Relaxed structures from a DFT study of Nb on Cu's site at the coherent twin boundary on (111) in Cu (Fm-3m)

They can include metastable forms and reference structures, such as a clean host or a free molecule. Learned potentials proposed many of the starting structures, and made any amorphous part.

A guest at one site (Cu191Nb), relaxed in r2SCAN:
192
Lattice="7.5852 -4.3793 0 0 8.7586 0 0 0 33.0426" pbc="T T T"
Cu 5.057 -2.92 2.044
Cu 7.584 -2.918 2.038
Cu 3.792 -0.732 2.038
Cu 6.312 -0.724 2.031
Cu 2.528 1.46 2.025
Cu 5.058 1.462 2.038
Cu 1.262 3.65 2.038
Cu 3.795 3.65 2.038
Cu 6.33 3.655 2.031
Cu 0 5.839 2.044
Cu 2.528 5.828 2.031
Cu 1.265 8.027 2.038
Cu 6.329 -3.645 4.11
Cu 5.049 -1.455 4.11
Cu 7.565 -1.448 4.081
Cu 1.263 0.729 4.084
Cu 3.793 0.729 4.084
Cu 6.313 0.735 4.11
Cu 2.528 2.92 4.084
Cu 5.077 2.931 4.081
Cu 1.264 5.1 4.11
Cu 3.793 5.1 4.11
Cu 0.008 7.304 4.11
Cu 2.528 7.275 4.081
Cu 2.528 -0.036 6.113
Cu 1.233 2.208 6.113
Cu 3.824 2.208 6.113
Cu 6.304 -2.174 6.168
Cu 0.022 0.013 6.188
Cu 5.034 0.013 6.188
Cu 7.564 0.007 6.168
Cu 6.338 2.205 6.168
Cu 2.528 4.353 6.188
Cu 5.078 4.386 6.168
Cu 1.269 6.547 6.168
Cu 3.788 6.547 6.168
Cu 5.057 -2.92 8.255
Cu 7.527 -2.897 8.255
Cu 3.802 -0.792 8.255
Cu 6.303 -0.72 8.255
Nb 2.528 1.46 8.255
Cu 5.115 1.483 8.255
Cu 1.215 3.689 8.255
Cu 3.842 3.689 8.255
Cu 6.338 3.66 8.255
Cu 0 5.839 8.255
Cu 2.528 5.819 8.255
Cu 1.255 7.966 8.255
Cu 6.304 -2.174 10.342
Cu 0.022 0.013 10.322
Cu 5.034 0.013 10.322
Cu 7.564 0.007 10.342
Cu 6.338 2.205 10.342
Cu 2.528 4.353 10.322
Cu 5.078 4.386 10.342
Cu 1.269 6.547 10.342
Cu 3.788 6.547 10.342
Cu 2.528 -0.036 10.397
Cu 1.233 2.208 10.397
Cu 3.824 2.208 10.397
Cu 6.329 -3.645 12.4
Cu 5.049 -1.455 12.4
Cu 7.565 -1.448 12.429
Cu 1.263 0.729 12.427
Cu 3.793 0.729 12.427
Cu 6.313 0.735 12.4
Cu 2.528 2.92 12.427
Cu 5.077 2.931 12.429
Cu 1.264 5.1 12.4
Cu 3.793 5.1 12.4
Cu 0.008 7.304 12.4
Cu 2.528 7.275 12.429
Cu 5.057 -2.92 14.466
Cu 7.584 -2.918 14.472
Cu 3.792 -0.732 14.472
Cu 6.312 -0.724 14.479
Cu 2.528 1.46 14.485
Cu 5.058 1.462 14.472
Cu 1.262 3.65 14.472
Cu 3.795 3.65 14.472
Cu 6.33 3.655 14.479
Cu 0 5.839 14.466
Cu 2.528 5.828 14.479
Cu 1.265 8.027 14.472
Cu 3.793 -2.189 16.532
Cu 6.321 -2.19 16.532
Cu 0.004 0.002 16.536
Cu 2.528 -0.002 16.536
Cu 5.053 0.002 16.536
Cu 1.262 2.191 16.536
Cu 3.794 2.191 16.536
Cu 6.321 2.19 16.532
Cu 0 4.379 16.532
Cu 2.528 4.375 16.536
Cu 5.057 4.379 16.532
Cu 1.264 6.569 16.532
Cu 5.058 -1.459 18.591
Cu 7.584 -1.459 18.596
Cu 1.266 0.731 18.595
Cu 3.791 0.731 18.595
Cu 6.321 0.728 18.591
Cu 2.528 2.918 18.595
Cu 5.058 2.92 18.596
Cu 7.584 2.92 18.591
Cu 1.266 5.11 18.591
Cu 3.791 5.11 18.591
Cu 6.321 5.108 18.591
Cu 2.528 7.298 18.596
Cu 5.057 -2.92 20.65
Cu 0 5.839 20.65
Cu 1.263 -0.73 20.652
Cu 3.794 -0.73 20.652
Cu 6.32 -0.729 20.656
Cu 0 1.459 20.652
Cu 2.528 1.46 20.657
Cu 5.057 1.459 20.652
Cu 6.322 3.65 20.656
Cu 1.265 3.65 20.652
Cu 3.792 3.65 20.652
Cu 2.528 5.838 20.656
Cu 3.794 -2.19 22.711
Cu 6.32 -2.19 22.711
Cu 0.001 0 22.714
Cu 2.528 -0.001 22.712
Cu 5.056 0 22.714
Cu 1.263 2.19 22.712
Cu 3.794 2.19 22.712
Cu 6.322 2.189 22.711
Cu 0 4.38 22.711
Cu 2.528 4.378 22.714
Cu 5.057 4.38 22.711
Cu 1.263 6.568 22.711
Cu 6.321 -3.65 24.776
Cu 5.057 -1.46 24.776
Cu 7.584 -1.459 24.776
Cu 1.265 0.73 24.776
Cu 3.792 0.73 24.776
Cu 6.321 0.729 24.776
Cu 2.528 2.918 24.776
Cu 5.058 2.92 24.776
Cu 1.265 5.11 24.776
Cu 3.792 5.11 24.776
Cu -0.001 7.299 24.776
Cu 2.528 7.297 24.776
Cu 3.794 -2.19 26.842
Cu 6.32 -2.19 26.842
Cu 0.001 0 26.839
Cu 2.528 -0.001 26.841
Cu 5.056 0 26.839
Cu 1.263 2.19 26.841
Cu 3.794 2.19 26.841
Cu 6.322 2.189 26.842
Cu 0 4.38 26.842
Cu 2.528 4.378 26.839
Cu 5.057 4.38 26.842
Cu 1.263 6.568 26.842
Cu 5.057 -2.92 28.903
Cu 1.263 -0.73 28.9
Cu 3.794 -0.73 28.9
Cu 6.32 -0.729 28.897
Cu 0 1.459 28.9
Cu 2.528 1.46 28.896
Cu 5.057 1.459 28.9
Cu 6.322 3.65 28.897
Cu 1.265 3.65 28.9
Cu 3.792 3.65 28.9
Cu 0 5.839 28.903
Cu 2.528 5.838 28.897
Cu 5.058 -1.459 30.961
Cu 7.584 -1.459 30.957
Cu 1.266 0.731 30.958
Cu 3.791 0.731 30.958
Cu 6.321 0.728 30.961
Cu 2.528 2.918 30.958
Cu 5.058 2.92 30.957
Cu 7.584 2.92 30.961
Cu 1.266 5.11 30.961
Cu 3.791 5.11 30.961
Cu 6.321 5.108 30.961
Cu 2.528 7.298 30.957
Cu 3.793 -2.189 33.021
Cu 6.321 -2.19 33.021
Cu 0.004 0.002 33.017
Cu 2.528 -0.002 33.017
Cu 5.053 0.002 33.017
Cu 1.262 2.191 33.017
Cu 3.794 2.191 33.017
Cu 6.321 2.19 33.021
Cu 0 4.379 33.021
Cu 2.528 4.375 33.017
Cu 5.057 4.379 33.021
Cu 1.264 6.569 33.021

A guest at one site (Cu191Nb), relaxed in r2SCAN:
192
Lattice="7.5852 -4.3793 0 0 8.7586 0 0 0 33.0426" pbc="T T T"
Cu 5.037 -2.908 2.02
Cu 1.264 -0.73 2.026
Cu 3.787 -0.726 2.044
Cu 6.32 -0.737 2.044
Cu 0 1.46 2.026
Cu 2.548 1.471 2.02
Cu 5.063 1.463 2.044
Cu 1.265 3.642 2.044
Cu 6.321 3.649 2.026
Cu 3.798 3.653 2.044
Cu 0 5.817 2.02
Cu 2.522 5.842 2.044
Cu 6.289 -3.631 4.06
Cu 2.515 -1.452 4.117
Cu 5.041 -1.453 4.106
Cu 1.296 0.748 4.06
Cu 3.807 0.74 4.106
Cu 6.323 0.713 4.106
Cu 0 2.904 4.117
Cu 2.544 2.927 4.106
Cu 5.07 2.927 4.117
Cu 1.262 5.092 4.106
Cu 3.778 5.119 4.106
Cu 0 7.262 4.06
Cu 3.792 -2.189 6.187
Cu 6.291 -2.139 6.186
Nb 0 0 6.193
Cu 2.587 0.001 6.186
Cu 5.057 0 6.184
Cu 6.293 2.138 6.186
Cu 1.295 2.24 6.186
Cu 3.793 2.19 6.187
Cu 0 4.379 6.187
Cu 2.528 4.379 6.184
Cu 4.998 4.381 6.186
Cu 1.292 6.517 6.186
Cu 5.069 -2.927 8.267
Cu 1.299 -0.75 8.317
Cu 3.806 -0.738 8.27
Cu 6.321 -0.714 8.27
Cu 0 1.5 8.317
Cu 2.516 1.453 8.267
Cu 5.043 1.452 8.27
Cu 3.779 3.642 8.27
Cu 6.286 3.629 8.317
Cu 1.264 3.665 8.27
Cu 2.542 5.831 8.27
Cu 0 5.854 8.267
Cu 3.789 -2.187 10.336
Cu 0 0 10.347
Cu 5.057 0 10.338
Cu 3.796 2.192 10.336
Cu 0 4.375 10.336
Cu 2.528 4.379 10.338
Cu 6.312 -2.183 10.358
Cu 2.539 0.005 10.358
Cu 1.273 2.197 10.358
Cu 6.319 2.178 10.358
Cu 5.046 4.384 10.358
Cu 1.266 6.557 10.358
Cu 6.321 -3.649 12.408
Cu 2.526 -1.458 12.409
Cu 5.051 -1.458 12.407
Cu 1.264 0.73 12.408
Cu 3.798 0.734 12.407
Cu 6.322 0.723 12.407
Cu 0 2.917 12.409
Cu 2.535 2.922 12.407
Cu 5.059 2.921 12.409
Cu 1.263 5.103 12.407
Cu 3.788 5.113 12.407
Cu 0 7.299 12.408
Cu 5.057 -2.92 14.467
Cu 1.264 -0.73 14.469
Cu 3.79 -0.728 14.468
Cu 6.32 -0.733 14.468
Cu 0 1.46 14.469
Cu 2.528 1.46 14.467
Cu 5.059 1.461 14.468
Cu 1.265 3.647 14.468
Cu 6.321 3.649 14.469
Cu 3.795 3.651 14.468
Cu 0 5.84 14.467
Cu 2.526 5.84 14.468
Cu 3.792 -2.19 16.528
Cu 6.321 -2.19 16.53
Cu 0 0 16.526
Cu 2.527 0 16.53
Cu 5.057 0 16.526
Cu 1.264 2.189 16.53
Cu 3.793 2.19 16.528
Cu 6.321 2.19 16.53
Cu 0 4.379 16.528
Cu 2.528 4.379 16.526
Cu 5.058 4.379 16.53
Cu 1.264 6.57 16.53
Cu 6.322 -3.65 18.588
Cu 2.528 -1.46 18.589
Cu 5.057 -1.459 18.588
Cu 1.263 0.729 18.588
Cu 3.793 0.729 18.588
Cu 6.32 0.73 18.588
Cu 0 2.919 18.589
Cu 2.528 2.921 18.588
Cu 5.057 2.92 18.589
Cu 1.265 5.109 18.588
Cu 3.792 5.108 18.588
Cu 0 7.3 18.588
Cu 5.058 -2.92 20.646
Cu 1.265 -0.73 20.649
Cu 3.793 -0.73 20.649
Cu 6.321 -0.729 20.649
Cu 0 1.46 20.649
Cu 2.527 1.459 20.646
Cu 5.056 1.459 20.649
Cu 3.792 3.649 20.649
Cu 6.321 3.649 20.649
Cu 1.265 3.65 20.649
Cu 0 5.84 20.646
Cu 2.529 5.838 20.649
Cu 3.793 -2.19 22.707
Cu 6.32 -2.189 22.707
Cu 0 0 22.708
Cu 2.529 0 22.707
Cu 5.057 0 22.708
Cu 1.265 2.19 22.707
Cu 3.792 2.189 22.707
Cu 6.321 2.189 22.707
Cu 0 4.38 22.707
Cu 2.528 4.379 22.708
Cu 5.056 4.38 22.707
Cu 1.264 6.568 22.707
Cu 6.32 -3.649 24.772
Cu 2.528 -1.46 24.771
Cu 5.057 -1.459 24.773
Cu 1.265 0.73 24.772
Cu 3.793 0.729 24.773
Cu 6.32 0.73 24.773
Cu 0 2.919 24.771
Cu 2.528 2.921 24.773
Cu 5.057 2.92 24.771
Cu 1.265 5.109 24.773
Cu 3.792 5.108 24.773
Cu 0 7.298 24.772
Cu 3.792 -2.189 26.835
Cu 6.322 -2.189 26.838
Cu 0 0 26.832
Cu 2.529 -0.001 26.838
Cu 5.057 0 26.84
Cu 1.264 2.19 26.838
Cu 3.793 2.19 26.835
Cu 6.32 2.19 26.838
Cu 0 4.379 26.835
Cu 2.528 4.379 26.84
Cu 5.056 4.378 26.838
Cu 1.265 6.569 26.838
Cu 5.056 -2.919 28.894
Cu 1.262 -0.729 28.894
Cu 3.793 -0.731 28.898
Cu 6.322 -0.729 28.898
Cu 0 1.457 28.894
Cu 2.529 1.46 28.894
Cu 5.055 1.46 28.898
Cu 3.793 3.648 28.898
Cu 1.263 3.65 28.898
Cu 6.323 3.651 28.894
Cu 0 5.839 28.894
Cu 2.53 5.84 28.898
Cu 6.32 -3.649 30.955
Cu 2.524 -1.458 30.954
Cu 5.057 -1.46 30.958
Cu 1.266 0.731 30.955
Cu 3.792 0.73 30.958
Cu 6.321 0.731 30.958
Cu 0 2.915 30.954
Cu 2.528 2.919 30.958
Cu 5.061 2.922 30.954
Cu 1.264 5.11 30.958
Cu 3.793 5.109 30.958
Cu 0 7.297 30.955
Cu 3.784 -2.184 33.01
Cu 6.319 -2.19 33.019
Cu 0 0 33.008
Cu 2.529 0.002 33.019
Cu 5.057 0 33.021
Cu 1.266 2.189 33.019
Cu 3.802 2.195 33.01
Cu 6.322 2.188 33.019
Cu 0 4.369 33.01
Cu 2.528 4.379 33.021
Cu 5.056 4.381 33.019
Cu 1.263 6.567 33.019

A guest at one site (Cu191Nb), relaxed in r2SCAN:
192
Lattice="7.5852 -4.3793 0 0 8.7586 0 0 0 33.0426" pbc="T T T"
Cu 5.042 -2.909 2.042
Cu 7.552 -2.901 1.994
Cu 6.305 -0.723 2.042
Cu 2.561 1.479 1.994
Cu 5.071 1.47 2.042
Cu 3.809 3.657 2.042
Cu 0.002 5.821 2.042
Cu 2.527 5.821 2.042
Cu 1.264 7.991 1.994
Cu 3.779 -0.722 2.053
Cu 1.264 3.634 2.053
Cu 6.334 3.657 2.053
Cu 5.056 -1.459 4.123
Cu 7.555 -1.409 4.123
Nb 1.264 0.73 4.123
Cu 3.851 0.73 4.123
Cu 6.321 0.73 4.123
Cu 5.058 2.92 4.123
Cu 7.556 2.868 4.123
Cu 2.558 2.97 4.123
Cu 1.264 5.108 4.123
Cu 3.793 5.109 4.123
Cu 6.262 5.11 4.123
Cu 2.557 7.248 4.123
Cu 3.809 -2.197 6.203
Cu 6.334 -2.197 6.193
Cu 2.561 -0.019 6.25
Cu 5.071 -0.01 6.203
Cu 1.264 2.228 6.25
Cu 3.78 2.182 6.193
Cu 6.305 2.182 6.203
Cu 0.002 4.397 6.203
Cu 2.527 4.397 6.203
Cu 5.042 4.369 6.203
Cu 7.552 4.36 6.25
Cu 1.264 6.584 6.193
Cu 1.264 -0.729 8.286
Cu 3.812 -0.741 8.295
Cu 6.327 -0.732 8.27
Cu 0.001 1.459 8.286
Cu 2.528 1.459 8.286
Cu 5.052 1.456 8.27
Cu 7.584 1.466 8.27
Cu 3.787 3.647 8.27
Cu 6.302 3.638 8.295
Cu 1.264 3.672 8.295
Cu 2.529 5.845 8.27
Cu 5.062 5.835 8.27
Cu 6.319 -2.188 10.341
Cu 2.53 -0.001 10.345
Cu 5.062 0.002 10.347
Cu 7.581 0.003 10.347
Cu 1.264 2.192 10.345
Cu 3.795 2.191 10.341
Cu 6.321 2.184 10.347
Cu 2.533 4.382 10.347
Cu 5.052 4.382 10.347
Cu 7.583 4.378 10.345
Cu 1.264 6.566 10.341
Cu 3.793 6.563 10.347
Cu 6.321 -3.648 12.404
Cu 5.056 -1.459 12.4
Cu 7.584 -1.461 12.404
Cu 1.264 0.73 12.403
Cu 3.792 0.731 12.404
Cu 6.321 0.73 12.412
Cu 2.529 2.919 12.404
Cu 5.058 2.92 12.4
Cu 1.264 5.108 12.4
Cu 3.793 5.109 12.412
Cu 0.001 7.298 12.404
Cu 2.527 7.298 12.404
Cu 5.058 -2.918 14.464
Cu 1.264 -0.729 14.464
Cu 3.792 -0.73 14.464
Cu 6.32 -0.731 14.464
Cu 0.001 1.459 14.464
Cu 2.528 1.459 14.464
Cu 5.056 1.461 14.464
Cu 1.264 3.649 14.464
Cu 3.794 3.648 14.464
Cu 6.321 3.65 14.464
Cu 0.002 5.839 14.464
Cu 2.527 5.839 14.464
Cu 6.322 -2.19 16.525
Cu 0 0 16.524
Cu 2.529 0 16.524
Cu 5.057 0.001 16.524
Cu 7.584 0 16.524
Cu 1.264 2.19 16.524
Cu 3.792 2.189 16.525
Cu 6.322 2.189 16.524
Cu 2.529 4.379 16.524
Cu 5.056 4.38 16.524
Cu 1.264 6.57 16.525
Cu 3.792 6.568 16.524
Cu 6.321 -3.649 18.585
Cu 2.528 -1.46 18.585
Cu 5.057 -1.46 18.581
Cu 1.264 0.73 18.584
Cu 3.792 0.73 18.585
Cu 6.321 0.73 18.586
Cu 0 2.919 18.585
Cu 2.528 2.919 18.585
Cu 5.057 2.92 18.581
Cu 1.264 5.109 18.581
Cu 3.793 5.109 18.586
Cu 0 7.299 18.585
Cu 5.057 -2.919 20.644
Cu 1.264 -0.73 20.644
Cu 3.794 -0.731 20.643
Cu 6.32 -0.731 20.644
Cu 0 1.46 20.644
Cu 2.529 1.46 20.644
Cu 5.056 1.461 20.644
Cu 3.793 3.649 20.644
Cu 6.32 3.649 20.643
Cu 1.264 3.651 20.643
Cu 0.001 5.839 20.644
Cu 2.527 5.839 20.644
Cu 6.322 -2.19 22.705
Cu 2.53 -0.001 22.701
Cu 5.057 0.001 22.703
Cu 7.584 0 22.703
Cu 1.264 2.191 22.701
Cu 3.791 2.189 22.705
Cu 6.321 2.189 22.703
Cu 2.529 4.379 22.703
Cu 5.056 4.38 22.703
Cu 7.584 4.378 22.701
Cu 1.264 6.571 22.705
Cu 3.792 6.568 22.703
Cu 2.529 -1.46 24.769
Cu 5.056 -1.46 24.765
Cu 1.264 0.73 24.763
Cu 3.793 0.729 24.769
Cu 6.321 0.73 24.771
Cu 0.001 2.92 24.769
Cu 2.528 2.92 24.769
Cu 5.057 2.92 24.765
Cu 7.584 2.92 24.769
Cu 1.264 5.109 24.765
Cu 3.793 5.109 24.771
Cu 6.321 5.108 24.769
Cu 3.794 -2.189 26.835
Cu 6.321 -2.189 26.83
Cu 0.002 0.001 26.831
Cu 2.526 0.001 26.831
Cu 5.057 -0.002 26.835
Cu 1.264 2.187 26.831
Cu 3.793 2.19 26.83
Cu 6.32 2.19 26.835
Cu 0.001 4.38 26.835
Cu 2.527 4.38 26.835
Cu 5.057 4.378 26.835
Cu 1.264 6.568 26.83
Cu 5.058 -2.92 28.893
Cu 7.584 -2.919 28.891
Cu 3.789 -0.728 28.89
Cu 6.322 -0.73 28.893
Cu 2.53 1.461 28.891
Cu 5.056 1.459 28.893
Cu 1.264 3.645 28.89
Cu 3.792 3.649 28.893
Cu 6.325 3.652 28.89
Cu 0 5.84 28.893
Cu 2.528 5.84 28.893
Cu 1.264 8.027 28.891
Cu 5.048 -1.454 30.946
Cu 1.264 0.73 30.944
Cu 5.066 2.925 30.946
Cu 1.264 5.099 30.946
Cu 6.32 -3.648 30.955
Cu 7.583 -1.46 30.955
Cu 3.793 0.732 30.955
Cu 6.321 0.73 30.956
Cu 2.53 2.919 30.955
Cu 3.793 5.109 30.956
Cu 0.001 7.297 30.955
Cu 2.527 7.297 30.955
Cu 3.786 -2.187 33.022
Cu 6.301 -2.178 32.998
Cu 0 0 33.004
Cu 2.528 0 33.004
Cu 5.051 0.004 33.022
Cu 1.264 2.19 33.004
Cu 3.812 2.201 32.998
Cu 6.328 2.193 33.022
Cu -0.001 4.372 33.022
Cu 2.529 4.372 33.022
Cu 5.063 4.383 33.022
Cu 1.264 6.546 32.998

A guest at one site (Cu191Nb), relaxed in r2SCAN:
192
Lattice="7.5852 -4.3793 0 0 8.7586 0 0 0 33.0426" pbc="T T T"
Cu 5.057 -2.92 2.059
Cu 7.526 -2.919 2.059
Cu 3.822 -0.781 2.059
Cu 6.321 -0.73 2.059
Nb 2.528 1.46 2.059
Cu 5.116 1.46 2.059
Cu 6.321 3.65 2.059
Cu 1.235 3.7 2.059
Cu 3.822 3.7 2.059
Cu 0 5.839 2.059
Cu 2.528 5.839 2.059
Cu 1.235 7.978 2.059
Cu 5.073 -1.467 4.14
Cu 2.528 -1.445 4.13
Cu 6.335 0.72 4.14
Cu 0.013 2.912 4.13
Cu 5.044 2.912 4.13
Cu 7.569 2.912 4.14
Cu 1.266 5.127 4.14
Cu 3.791 5.127 4.14
Cu 6.307 5.099 4.14
Cu 1.231 0.711 4.187
Cu 3.825 0.711 4.187
Cu 2.528 2.957 4.187
Cu 3.793 -2.183 6.201
Cu 6.327 -2.194 6.201
Cu 2.528 0 6.218
Cu 5.077 -0.011 6.225
Cu 1.264 2.19 6.218
Cu 3.793 2.19 6.218
Cu 6.315 2.186 6.201
Cu 0.006 4.376 6.201
Cu 2.528 4.402 6.225
Cu 5.05 4.376 6.201
Cu 7.565 4.368 6.225
Cu 1.263 6.576 6.201
Cu 5.057 -2.92 8.273
Cu 7.584 -2.922 8.272
Cu 3.795 -0.73 8.272
Cu 6.33 -0.735 8.283
Cu 2.528 1.46 8.283
Cu 5.058 1.458 8.272
Cu 6.312 3.644 8.283
Cu 1.266 3.651 8.272
Cu 3.791 3.651 8.272
Cu 0 5.839 8.273
Cu 2.528 5.85 8.283
Cu 1.262 8.029 8.272
Cu 3.794 -2.187 10.343
Cu 6.323 -2.192 10.343
Cu -0.001 0 10.337
Cu 2.528 -0.002 10.34
Cu 5.057 0 10.337
Cu 1.263 2.191 10.34
Cu 3.794 2.191 10.34
Cu 6.319 2.187 10.343
Cu 0.003 4.379 10.343
Cu 2.528 4.38 10.337
Cu 5.054 4.379 10.343
Cu 1.263 6.572 10.343
Cu 2.528 -1.46 12.402
Cu 5.059 -1.459 12.4
Cu 1.264 0.73 12.399
Cu 3.793 0.73 12.399
Cu 6.321 0.728 12.4
Cu 0 2.919 12.402
Cu 2.528 2.92 12.399
Cu 5.057 2.919 12.402
Cu 7.583 2.921 12.4
Cu 1.266 5.11 12.4
Cu 3.791 5.11 12.4
Cu 6.321 5.107 12.4
Cu 5.057 -2.92 14.457
Cu 1.264 -0.73 14.459
Cu 3.793 -0.73 14.459
Cu 6.321 -0.73 14.464
Cu 0 1.459 14.459
Cu 2.528 1.46 14.461
Cu 5.057 1.459 14.459
Cu 1.265 3.649 14.459
Cu 3.792 3.649 14.459
Cu 6.321 3.649 14.464
Cu 0 5.839 14.457
Cu 2.528 5.839 14.464
Cu 3.794 -2.189 16.52
Cu 6.32 -2.191 16.52
Cu 0.001 0.001 16.52
Cu 2.528 -0.001 16.52
Cu 5.056 0.001 16.52
Cu 1.263 2.19 16.52
Cu 3.794 2.19 16.52
Cu 6.321 2.188 16.52
Cu 0.001 4.38 16.52
Cu 2.528 4.378 16.52
Cu 5.056 4.38 16.52
Cu 1.263 6.569 16.52
Cu 6.321 -3.65 18.58
Cu 5.057 -1.459 18.58
Cu 7.584 -1.459 18.58
Cu 1.264 0.73 18.58
Cu 3.793 0.73 18.58
Cu 6.321 0.729 18.58
Cu 2.528 2.92 18.58
Cu 5.058 2.92 18.58
Cu 1.265 5.11 18.58
Cu 3.792 5.11 18.58
Cu -0.001 7.299 18.58
Cu 2.528 7.298 18.58
Cu 5.057 -2.92 20.637
Cu 1.264 -0.73 20.639
Cu 3.793 -0.73 20.639
Cu 6.32 -0.729 20.643
Cu 0 1.46 20.639
Cu 2.528 1.46 20.639
Cu 5.057 1.46 20.639
Cu 1.264 3.649 20.639
Cu 3.792 3.649 20.639
Cu 6.322 3.65 20.643
Cu 0 5.839 20.637
Cu 2.528 5.838 20.643
Cu 3.794 -2.19 22.699
Cu 6.32 -2.191 22.699
Cu 0.001 0 22.7
Cu 2.528 0 22.697
Cu 5.056 0 22.7
Cu 1.264 2.19 22.697
Cu 3.792 2.19 22.697
Cu 6.322 2.188 22.699
Cu 0.001 4.381 22.699
Cu 2.528 4.378 22.7
Cu 5.056 4.381 22.699
Cu 1.262 6.569 22.699
Cu 2.528 -1.46 24.761
Cu 5.058 -1.459 24.766
Cu 1.266 0.731 24.762
Cu 3.791 0.731 24.762
Cu 6.321 0.728 24.766
Cu 0 2.92 24.761
Cu 2.528 2.917 24.762
Cu 5.057 2.92 24.761
Cu 7.584 2.92 24.766
Cu 1.265 5.11 24.766
Cu 3.791 5.11 24.766
Cu 6.321 5.108 24.766
Cu 3.792 -2.189 26.83
Cu 6.322 -2.19 26.83
Cu 0.004 0.002 26.826
Cu 2.528 -0.002 26.828
Cu 5.053 0.002 26.826
Cu 1.263 2.19 26.828
Cu 3.794 2.19 26.828
Cu 6.32 2.189 26.83
Cu 0.001 4.379 26.83
Cu 2.528 4.375 26.826
Cu 5.056 4.379 26.83
Cu 1.264 6.57 26.83
Cu 5.057 -2.92 28.892
Cu 7.584 -2.918 28.89
Cu 3.791 -0.731 28.89
Cu 6.312 -0.725 28.881
Cu 2.528 1.46 28.88
Cu 5.058 1.462 28.89
Cu 1.262 3.649 28.89
Cu 3.795 3.649 28.89
Cu 6.33 3.655 28.881
Cu 0 5.839 28.892
Cu 2.528 5.828 28.881
Cu 1.265 8.027 28.89
Cu 7.565 -1.448 30.934
Cu 1.264 0.73 30.94
Cu 3.793 0.73 30.94
Cu 2.528 2.92 30.94
Cu 5.077 2.931 30.934
Cu 2.528 7.276 30.934
Cu 6.327 -3.645 30.958
Cu 5.05 -1.457 30.958
Cu 6.315 0.734 30.958
Cu 1.263 5.102 30.958
Cu 3.793 5.102 30.958
Cu 0.007 7.302 30.958
Cu 6.306 -2.179 33.02
Cu 0.013 0.007 33.03
Cu 2.528 -0.038 32.973
Cu 5.044 0.007 33.03
Cu 7.569 0.007 33.02
Cu 1.231 2.209 32.973
Cu 3.825 2.209 32.973
Cu 6.336 2.2 33.02
Cu 2.528 4.364 33.03
Cu 5.073 4.387 33.02
Cu 1.266 6.551 33.02
Cu 3.791 6.551 33.02
